Relaxed structures from a DFT study of these cases:
- interstitial H in TiB2 (P6/mmm)
- a neutral B vacancy in TiB2 (P6/mmm)
- H trapped at a vacancy of B in TiB2 (P6/mmm)
- a neutral Ti vacancy in TiB2 (P6/mmm)
- H trapped at a vacancy of Ti in TiB2 (P6/mmm)
- H migration by the interstitial mechanism in TiB2 (P6/mmm)

They can include metastable forms, forms that only their symmetry keeps from distorting, and reference structures, such as a clean host or a free molecule. Many lattices were held, and may come from another functional. Learned potentials proposed many of the starting structures, and made any amorphous part.

A supercell (128 B and 63 Ti atoms), relaxed in r2SCAN:
191
Lattice="12.1089 0 0 -6.0545 10.4866 0 0 0 12.9074" pbc="T T T"
Ti 3.007 0.001 0
Ti 6.054 0.001 0
Ti 9.101 0 0
Ti -1.504 2.606 0
Ti 1.504 2.606 0
Ti 4.535 2.62 0
Ti 7.572 2.619 0
Ti -3.028 5.244 0
Ti 0 5.239 0
Ti 3.027 5.244 0
Ti 6.053 5.249 0
Ti -4.551 7.882 0
Ti -1.519 7.868 0
Ti 1.518 7.868 0
Ti 4.549 7.881 0
B 1.499 0.867 1.591
B 4.535 0.874 1.612
B 7.572 0.874 1.613
B 10.609 0.866 1.592
B 0 1.732 1.591
B 3.018 1.743 1.618
B 6.054 1.748 1.613
B 9.09 1.743 1.617
B -0.001 3.486 1.617
B 3.024 3.492 1.613
B 6.054 3.496 1.612
B 9.084 3.492 1.613
B -1.512 4.366 1.612
B 1.511 4.366 1.613
B 4.54 4.37 1.614
B 7.568 4.37 1.613
B -1.515 6.117 1.613
B 1.513 6.117 1.614
B 4.542 6.122 1.613
B 7.565 6.122 1.612
B -3.03 6.996 1.613
B -0.001 6.992 1.612
B 3.029 6.995 1.613
B 6.054 7.002 1.618
B -3.037 8.745 1.617
B -0.001 8.74 1.613
B 3.035 8.745 1.618
B 6.053 8.755 1.591
B -4.556 9.621 1.592
B -1.519 9.614 1.613
B 1.518 9.613 1.612
B 4.554 9.621 1.591
Ti -0.001 0.001 3.222
Ti 3.022 0 3.223
Ti 6.054 0.001 3.224
Ti 9.086 0.001 3.223
Ti -1.512 2.618 3.223
Ti 1.511 2.619 3.223
Ti 4.542 2.623 3.229
Ti 7.566 2.623 3.228
Ti -3.028 5.244 3.224
Ti -0.001 5.246 3.229
Ti 3.027 5.244 3.225
Ti 6.054 5.242 3.229
Ti -4.544 7.87 3.223
Ti -1.513 7.864 3.228
Ti 1.511 7.865 3.229
Ti 4.542 7.869 3.223
B 1.512 0.874 4.836
B 4.54 0.875 4.839
B 7.567 0.875 4.839
B 10.595 0.874 4.836
B -0.001 1.748 4.836
B 3.026 1.748 4.84
B 6.054 1.747 4.84
B 9.081 1.748 4.839
B -0.001 3.496 4.84
B 3.026 3.496 4.839
B 6.054 3.496 4.838
B 9.081 3.496 4.839
B -1.514 4.37 4.839
B 1.513 4.37 4.839
B 4.539 4.37 4.841
B 7.568 4.37 4.84
B -1.515 6.117 4.84
B 1.514 6.117 4.841
B 4.54 6.118 4.839
B 7.567 6.118 4.839
B -3.028 6.992 4.839
B -0.001 6.992 4.838
B 3.027 6.992 4.839
B 6.054 6.992 4.84
B -3.028 8.74 4.839
B -0.001 8.741 4.84
B 3.027 8.739 4.84
B 6.054 8.74 4.836
B -4.542 9.614 4.836
B -1.514 9.613 4.839
B 1.513 9.613 4.839
B 4.541 9.614 4.836
Ti -0.001 0.001 6.453
Ti 3.026 0.001 6.453
Ti 6.054 0.001 6.453
Ti 9.081 0.001 6.453
Ti -1.514 2.622 6.453
Ti 1.512 2.62 6.453
Ti 4.54 2.623 6.453
Ti 7.568 2.622 6.453
Ti -3.028 5.244 6.453
Ti 0 5.245 6.453
Ti 3.027 5.244 6.453
Ti 6.053 5.243 6.453
Ti -4.542 7.866 6.453
Ti -1.515 7.866 6.453
Ti 1.513 7.865 6.453
Ti 4.541 7.868 6.453
B 1.512 0.874 8.071
B 4.54 0.875 8.068
B 7.567 0.875 8.068
B 10.595 0.874 8.071
B -0.001 1.748 8.071
B 3.026 1.748 8.067
B 6.054 1.747 8.066
B 9.081 1.748 8.067
B -0.001 3.496 8.067
B 3.026 3.496 8.068
B 6.054 3.496 8.069
B 9.081 3.496 8.068
B -1.514 4.37 8.068
B 1.513 4.37 8.068
B 4.539 4.37 8.066
B 7.568 4.37 8.066
B -1.515 6.117 8.066
B 1.514 6.117 8.066
B 4.54 6.118 8.068
B 7.567 6.118 8.068
B -3.028 6.992 8.068
B -0.001 6.992 8.069
B 3.027 6.992 8.068
B 6.054 6.992 8.067
B -3.028 8.74 8.067
B -0.001 8.741 8.066
B 3.027 8.74 8.067
B 6.054 8.74 8.071
B -4.542 9.614 8.071
B -1.514 9.613 8.068
B 1.513 9.613 8.068
B 4.541 9.614 8.071
Ti -0.001 0.001 9.685
Ti 3.022 0 9.684
Ti 6.054 0.001 9.683
Ti 9.086 0.001 9.684
Ti -1.512 2.618 9.684
Ti 1.511 2.619 9.684
Ti 4.542 2.623 9.678
Ti 7.566 2.623 9.679
Ti -3.028 5.244 9.683
Ti -0.001 5.246 9.678
Ti 3.027 5.244 9.682
Ti 6.054 5.242 9.678
Ti -4.544 7.87 9.684
Ti -1.513 7.864 9.679
Ti 1.511 7.865 9.678
Ti 4.542 7.869 9.684
B 1.499 0.867 11.316
B 4.535 0.874 11.294
B 7.572 0.874 11.294
B 10.609 0.866 11.315
B 0 1.732 11.316
B 3.018 1.743 11.289
B 6.054 1.748 11.294
B 9.09 1.743 11.29
B -0.001 3.486 11.289
B 3.024 3.492 11.294
B 6.054 3.496 11.295
B 9.084 3.492 11.294
B -1.512 4.366 11.294
B 1.511 4.366 11.294
B 4.54 4.37 11.293
B 7.568 4.37 11.294
B -1.515 6.117 11.294
B 1.513 6.117 11.293
B 4.542 6.122 11.294
B 7.565 6.122 11.294
B -3.03 6.996 11.294
B 0 6.992 11.295
B 3.029 6.995 11.294
B 6.054 7.002 11.289
B -3.037 8.745 11.29
B -0.001 8.74 11.294
B 3.035 8.745 11.289
B 6.053 8.755 11.316
B -4.556 9.621 11.315
B -1.519 9.614 11.294
B 1.518 9.613 11.294
B 4.554 9.621 11.316

A supercell (128 B, 1 H and 63 Ti atoms), relaxed in r2SCAN:
192
Lattice="12.1089 0 0 -6.0545 10.4866 0 0 0 12.9074" pbc="T T T"
Ti 3.008 -0.001 0
Ti 6.054 -0.001 0
Ti 9.09 0.005 -0.001
Ti -1.507 2.611 0.001
Ti 1.503 2.607 0.001
Ti 4.535 2.619 0
Ti 7.571 2.621 0
Ti -0.001 5.238 0
Ti 3.026 5.244 0
Ti 6.055 5.246 0
Ti 9.08 5.243 0
Ti -4.547 7.877 0.001
Ti -1.52 7.867 0
Ti 1.516 7.866 0.001
H 4.802 9.761 0.222
B 1.499 0.866 1.588
B 4.535 0.874 1.613
B 7.568 0.876 1.613
B 10.603 0.896 1.628
B 0 1.735 1.591
B 3.017 1.742 1.618
B 6.052 1.748 1.614
B 9.085 1.748 1.619
B 0 3.488 1.618
B 3.024 3.491 1.613
B 6.053 3.495 1.613
B 9.082 3.495 1.614
B -1.512 4.367 1.614
B 1.511 4.365 1.613
B 4.54 4.368 1.615
B 7.568 4.37 1.614
B -1.514 6.117 1.614
B 1.513 6.116 1.615
B 4.542 6.117 1.614
B 7.568 6.119 1.614
B -3.029 6.994 1.614
B -0.001 6.991 1.613
B 3.027 6.989 1.615
B 6.056 6.994 1.619
B -3.035 8.743 1.618
B -0.002 8.739 1.614
B 3.023 8.737 1.63
B 6.077 8.735 1.628
B -4.552 9.62 1.592
B -1.519 9.613 1.613
B 1.512 9.614 1.614
B 4.565 9.627 1.579
Ti 0.004 0.003 3.22
Ti 3.022 0 3.224
Ti 6.053 0 3.225
Ti 9.082 0.005 3.217
Ti -1.512 2.625 3.229
Ti 1.511 2.618 3.224
Ti 4.542 2.622 3.229
Ti 7.566 2.623 3.229
Ti -3.027 5.244 3.226
Ti 0 5.247 3.23
Ti 3.026 5.242 3.226
Ti 6.055 5.241 3.23
Ti -4.537 7.865 3.23
Ti -1.511 7.864 3.229
Ti 1.515 7.867 3.226
Ti 4.545 7.863 3.217
B 1.513 0.874 4.837
B 4.54 0.874 4.84
B 7.568 0.875 4.84
B 10.595 0.874 4.838
B 0 1.748 4.837
B 3.027 1.748 4.841
B 6.054 1.747 4.841
B 9.082 1.748 4.84
B 0 3.497 4.842
B 3.026 3.495 4.84
B 6.054 3.496 4.839
B 9.081 3.496 4.841
B -1.514 4.37 4.841
B 1.513 4.37 4.84
B 4.54 4.37 4.841
B 7.569 4.37 4.842
B -1.514 6.117 4.842
B 1.515 6.118 4.841
B 4.541 6.117 4.84
B 7.568 6.117 4.842
B -3.027 6.991 4.842
B 0 6.991 4.84
B 3.028 6.992 4.838
B 6.054 6.992 4.84
B -3.027 8.739 4.841
B 0.001 8.74 4.84
B 3.028 8.74 4.84
B 6.054 8.739 4.838
B -4.541 9.613 4.837
B -1.514 9.613 4.84
B 1.515 9.614 4.838
B 4.542 9.613 4.832
Ti 3.027 0 6.454
Ti 6.054 0 6.454
Ti 9.082 0 6.453
Ti 12.108 0 6.453
Ti -1.514 2.622 6.455
Ti 1.512 2.62 6.454
Ti 4.54 2.622 6.454
Ti 7.567 2.622 6.454
Ti -3.028 5.243 6.455
Ti 0.001 5.245 6.454
Ti 3.027 5.243 6.454
Ti 6.054 5.243 6.454
Ti -4.541 7.865 6.455
Ti -1.513 7.866 6.454
Ti 1.514 7.865 6.453
Ti 4.542 7.867 6.453
B 1.512 0.874 8.071
B 4.54 0.874 8.068
B 7.567 0.874 8.067
B 10.595 0.874 8.07
B 0 1.747 8.071
B 3.026 1.748 8.068
B 6.054 1.747 8.067
B 9.081 1.748 8.067
B -0.001 3.496 8.068
B 3.026 3.495 8.068
B 6.054 3.496 8.069
B 9.081 3.496 8.068
B -1.514 4.37 8.068
B 1.513 4.369 8.068
B 4.539 4.37 8.067
B 7.568 4.37 8.067
B -1.514 6.117 8.067
B 1.514 6.117 8.067
B 4.541 6.117 8.067
B 7.568 6.117 8.068
B -3.027 6.991 8.068
B 0 6.991 8.069
B 3.027 6.992 8.067
B 6.054 6.991 8.067
B -3.028 8.739 8.068
B 0 8.74 8.067
B 3.027 8.739 8.066
B 6.054 8.739 8.07
B -4.542 9.613 8.071
B -1.514 9.613 8.069
B 1.514 9.613 8.067
B 4.541 9.613 8.07
Ti 0.002 0.001 9.686
Ti 3.022 0 9.684
Ti 6.053 0 9.682
Ti 9.082 0.002 9.684
Ti -1.512 2.619 9.683
Ti 1.511 2.618 9.684
Ti 4.541 2.622 9.678
Ti 7.566 2.623 9.679
Ti -3.028 5.243 9.683
Ti -0.001 5.246 9.679
Ti 3.026 5.242 9.682
Ti 6.055 5.241 9.678
Ti -4.542 7.868 9.683
Ti -1.512 7.864 9.679
Ti 1.514 7.866 9.681
Ti 4.542 7.864 9.684
B 1.498 0.866 11.319
B 4.535 0.874 11.295
B 7.568 0.875 11.291
B 10.604 0.876 11.302
B -0.001 1.732 11.319
B 3.017 1.742 11.291
B 6.052 1.748 11.294
B 9.086 1.745 11.289
B -0.001 3.486 11.29
B 3.023 3.491 11.294
B 6.053 3.495 11.294
B 9.083 3.493 11.294
B -1.512 4.366 11.295
B 1.511 4.365 11.295
B 4.539 4.368 11.293
B 7.568 4.37 11.294
B -1.515 6.117 11.294
B 1.512 6.116 11.293
B 4.542 6.117 11.291
B 7.566 6.12 11.295
B -3.03 6.995 11.295
B -0.001 6.991 11.295
B 3.028 6.991 11.293
B 6.054 6.997 11.288
B -3.037 8.743 11.291
B -0.002 8.739 11.294
B 3.032 8.742 11.284
B 6.06 8.746 11.302
B -4.556 9.62 11.318
B -1.519 9.613 11.295
B 1.514 9.614 11.293
B 4.556 9.622 11.298
Ti 4.549 7.871 12.906

A supercell (128 B, 1 H and 63 Ti atoms), relaxed in r2SCAN:
192
Lattice="12.1089 0 0 -6.0545 10.4866 0 0 0 12.9074" pbc="T T T"
Ti 3.01 0.001 0.001
Ti 6.054 0.001 0
Ti 4.537 2.62 0
Ti -3.028 5.244 -0.001
Ti 3.026 5.243 0
Ti 6.053 5.249 0
Ti -4.551 7.882 0.002
Ti -1.519 7.869 0
Ti 1.516 7.867 0
Ti 4.548 7.88 0.001
H -0.616 1.069 0.551
B 10.596 0.844 1.614
B 1.519 0.864 1.609
B 4.539 0.873 1.614
B 7.573 0.872 1.612
B 0.025 1.733 1.613
B 3.025 1.744 1.619
B 6.056 1.747 1.613
B 9.091 1.747 1.609
B -0.005 3.487 1.61
B 3.027 3.493 1.614
B 6.055 3.495 1.613
B 9.081 3.497 1.611
B -1.514 4.37 1.611
B 1.512 4.363 1.612
B 4.542 4.37 1.615
B 7.568 4.371 1.614
B -1.515 6.118 1.613
B 1.513 6.115 1.614
B 4.543 6.121 1.614
B 7.565 6.122 1.613
B -3.03 6.996 1.613
B 0 6.99 1.613
B 3.028 6.992 1.614
B 6.054 7 1.619
B -3.036 8.744 1.618
B -0.001 8.738 1.614
B 3.031 8.739 1.619
B 6.054 8.754 1.593
B -4.555 9.621 1.593
B -1.518 9.612 1.614
B 1.515 9.611 1.613
B 4.547 9.602 1.609
Ti -1.509 2.613 3.212
Ti 1.527 2.623 3.234
Ti 4.545 2.621 3.23
Ti 7.571 2.62 3.226
Ti -3.028 5.244 3.225
Ti -0.001 5.239 3.227
Ti 3.028 5.243 3.226
Ti 6.055 5.24 3.229
Ti -4.543 7.869 3.225
Ti -1.512 7.863 3.229
Ti 1.511 7.861 3.23
Ti 4.543 7.865 3.227
Ti -6.05 10.479 3.234
Ti -3.029 10.484 3.227
Ti 0 10.485 3.225
Ti 3.02 10.476 3.233
B 1.515 0.873 4.841
B 4.542 0.873 4.841
B 7.569 0.873 4.841
B 10.596 0.872 4.838
B 0.001 1.746 4.838
B 3.029 1.747 4.843
B 6.056 1.746 4.841
B 9.083 1.746 4.84
B 0 3.494 4.84
B 3.029 3.495 4.842
B 6.055 3.495 4.839
B 9.082 3.494 4.838
B -1.513 4.367 4.838
B 1.514 4.368 4.841
B 4.541 4.369 4.842
B 7.57 4.368 4.84
B -1.514 6.115 4.84
B 1.514 6.115 4.841
B 4.541 6.116 4.841
B 7.568 6.116 4.84
B -3.027 6.99 4.84
B 0 6.989 4.839
B 3.027 6.989 4.841
B 6.055 6.989 4.842
B -3.026 8.738 4.842
B 0 8.738 4.841
B 3.027 8.736 4.843
B 6.055 8.737 4.84
B -4.54 9.611 4.84
B -1.513 9.612 4.841
B 1.513 9.611 4.842
B 4.541 9.61 4.841
Ti 0 0 6.454
Ti 3.027 -0.001 6.455
Ti 6.054 0 6.455
Ti -1.513 2.62 6.452
Ti 1.513 2.62 6.455
Ti 4.542 2.622 6.455
Ti 7.569 2.621 6.453
Ti -3.027 5.243 6.453
Ti 0 5.243 6.453
Ti 3.027 5.243 6.455
Ti 6.054 5.242 6.454
Ti -4.541 7.864 6.455
Ti -1.514 7.864 6.454
Ti 1.513 7.863 6.455
Ti 4.542 7.865 6.455
Ti 3.027 10.485 6.455
B 1.513 0.874 8.072
B 4.54 0.874 8.069
B 7.568 0.874 8.068
B 10.595 0.874 8.07
B 0 1.747 8.07
B 3.027 1.748 8.067
B 6.054 1.747 8.067
B 9.081 1.748 8.067
B 0 3.495 8.066
B 3.027 3.496 8.068
B 6.054 3.496 8.069
B 9.081 3.496 8.066
B -1.514 4.369 8.066
B 1.513 4.369 8.068
B 4.54 4.37 8.067
B 7.568 4.37 8.067
B -1.515 6.117 8.067
B 1.514 6.117 8.067
B 4.541 6.118 8.069
B 7.567 6.118 8.068
B -3.028 6.992 8.068
B 0 6.991 8.069
B 3.027 6.991 8.069
B 6.054 6.992 8.068
B -3.028 8.739 8.068
B -0.001 8.74 8.067
B 3.027 8.739 8.067
B 6.054 8.74 8.072
B -4.542 9.613 8.072
B -1.514 9.613 8.069
B 1.513 9.613 8.068
B 4.541 9.613 8.072
Ti 0 0 9.686
Ti 3.022 0 9.684
Ti 6.053 0 9.683
Ti 9.083 -0.001 9.682
Ti -1.513 2.619 9.682
Ti 1.513 2.62 9.682
Ti 4.542 2.623 9.679
Ti 7.566 2.623 9.679
Ti -3.029 5.246 9.68
Ti -0.001 5.245 9.678
Ti 3.027 5.245 9.682
Ti 6.054 5.243 9.679
Ti -4.544 7.87 9.685
Ti -1.513 7.865 9.679
Ti 1.511 7.864 9.679
Ti 4.543 7.869 9.685
B 1.497 0.869 11.319
B 4.535 0.875 11.295
B 7.57 0.874 11.293
B 10.603 0.869 11.299
B 0 1.739 11.299
B 3.018 1.744 11.289
B 6.053 1.748 11.293
B 9.087 1.745 11.285
B -0.001 3.49 11.285
B 3.026 3.494 11.293
B 6.053 3.497 11.294
B 9.08 3.496 11.288
B -1.514 4.371 11.288
B 1.512 4.368 11.293
B 4.54 4.371 11.293
B 7.566 4.372 11.293
B -1.516 6.12 11.293
B 1.513 6.119 11.292
B 4.542 6.122 11.294
B 7.564 6.123 11.295
B -3.031 6.997 11.295
B -0.001 6.992 11.294
B 3.029 6.996 11.294
B 6.053 7.003 11.291
B -3.038 8.746 11.292
B -0.002 8.74 11.294
B 3.034 8.744 11.289
B 6.053 8.757 11.32
B -4.557 9.623 11.319
B -1.519 9.614 11.295
B 1.516 9.613 11.293
B 4.553 9.624 11.319
Ti -1.518 2.629 12.894
Ti 1.515 2.613 12.903
Ti 7.569 2.621 12.905
Ti -0.001 5.242 12.905
Ti 3.034 10.48 12.903
